Relaxed structures: CdTe/Cd0.875Mg0.125Se0.375Te0.625 on CdTe(001)

Each layer is strained to the substrate's lattice, and an alloy is one quasirandom cell.

Bulk Cd0.875Mg0.125Se0.375Te0.625, strained in its (001) plane (14 Cd, 2 Mg, 6 Se and 10 Te atoms), relaxed in r2SCAN+rVV10:
32
Lattice="9.232 0 0 0 9.232 0 0 0 12.1829" pbc="T T T"
Cd 0.111 4.613 0.863
Mg 4.484 4.614 0.878
Cd 0.003 0.006 0.962
Mg 4.613 0.001 0.994
Se 2.348 0.034 2.299
Se 6.886 0.043 2.296
Se 2.348 4.578 2.332
Te 6.902 4.585 2.314
Cd 2.315 6.935 3.633
Cd 6.922 7.032 3.738
Cd 2.313 2.289 3.78
Cd 6.924 2.211 3.877
Se 0.035 2.266 5.224
Se 4.585 2.268 5.236
Te 0.037 6.959 5.273
Te 4.583 6.956 5.289
Cd 0.007 4.501 6.697
Cd 4.607 4.5 6.703
Cd 0.102 0.109 6.813
Cd 4.516 0.11 6.813
Se 2.312 0.034 8.319
Te 6.923 0.036 8.315
Te 2.307 4.585 8.331
Te 6.923 4.584 8.315
Cd 2.328 7.031 9.807
Cd 2.334 2.203 9.867
Cd 6.9 6.928 9.911
Cd 6.895 2.308 9.98
Te 0.034 2.276 11.49
Te 0.032 6.957 11.474
Te 4.579 6.959 11.536
Te 4.577 2.272 11.565

A superlattice of the two layers (44 Cd, 4 Mg, 11 Se and 37 Te atoms), relaxed in r2SCAN:
96
Lattice="9.232 0 0 0 9.232 0 0 0 37.8882" pbc="T T T"
Cd 0.003 4.509 0.736
Cd 0.025 0.108 0.776
Cd 4.6 0.11 0.797
Cd 4.618 4.505 0.758
Te 2.306 0.04 2.443
Te 6.934 0.039 2.401
Te 2.304 4.575 2.396
Te 6.933 4.575 2.39
Cd 2.308 6.909 4.014
Cd 6.928 6.92 3.997
Cd 2.308 2.323 4.106
Cd 6.93 2.31 4.087
Te 4.624 2.312 5.726
Te 9.23 2.312 5.731
Te 4.623 6.921 5.661
Te 9.23 6.921 5.664
Cd 0 4.637 7.346
Cd 4.62 4.636 7.344
Cd 0.001 9.213 7.339
Cd 4.618 9.214 7.338
Te 2.309 4.623 8.987
Te 6.926 4.623 8.987
Te 2.309 9.226 8.985
Te 6.926 9.226 8.985
Cd 2.305 2.308 10.631
Cd 6.928 2.31 10.627
Cd 2.305 6.925 10.639
Cd 6.927 6.924 10.635
Te 4.619 2.313 12.271
Te 9.23 2.313 12.284
Te 4.619 6.92 12.272
Te 9.23 6.922 12.283
Cd 4.616 4.618 13.924
Cd 9.231 4.62 13.94
Cd 4.631 9.23 13.907
Cd 9.217 9.231 13.926
Te 2.316 9.22 15.532
Te 2.315 4.627 15.577
Te 6.915 4.628 15.582
Te 6.915 9.222 15.581
Cd 2.339 2.285 17.174
Cd 6.892 2.311 17.213
Cd 2.337 6.947 17.218
Cd 6.893 6.923 17.254
Te 0.016 2.292 18.786
Te 0.015 6.941 18.846
Te 4.598 2.283 18.87
Te 4.598 6.947 18.928
Cd 0.087 4.59 20.417
Mg 4.484 4.589 20.428
Cd 0.004 0.029 20.475
Mg 4.612 0.027 20.528
Se 2.348 0.045 21.839
Se 6.886 0.051 21.841
Se 2.342 4.566 21.876
Te 6.888 4.572 21.887
Cd 2.317 6.936 23.183
Cd 6.921 7.037 23.291
Cd 2.314 2.286 23.355
Cd 6.925 2.202 23.455
Se 0.037 2.264 24.818
Se 4.584 2.265 24.829
Te 0.038 6.959 24.838
Te 4.582 6.957 24.857
Cd 0.009 4.509 26.294
Cd 4.608 4.506 26.298
Cd 0.101 0.099 26.408
Cd 4.519 0.101 26.409
Se 2.312 0.028 27.926
Te 6.923 0.031 27.93
Te 2.309 4.588 27.941
Te 6.923 4.588 27.928
Cd 2.332 7.033 29.436
Cd 2.333 2.199 29.482
Cd 6.895 6.927 29.547
Cd 6.894 2.309 29.602
Te 0.037 2.273 31.124
Te 0.035 6.96 31.115
Te 4.572 2.266 31.199
Te 4.575 6.966 31.186
Cd 0.12 4.611 32.69
Mg 4.459 4.609 32.697
Cd 0.005 0.007 32.798
Mg 4.609 0.009 32.841
Te 6.889 4.581 34.116
Se 2.351 0.035 34.165
Se 6.882 0.043 34.15
Se 2.348 4.578 34.186
Cd 2.322 6.933 35.513
Cd 6.916 7.009 35.57
Cd 6.922 2.235 35.719
Cd 2.32 2.29 35.664
Se 0.021 2.289 37.097
Se 4.604 2.289 37.122
Te 0.02 6.942 37.138
Te 4.602 6.94 37.172
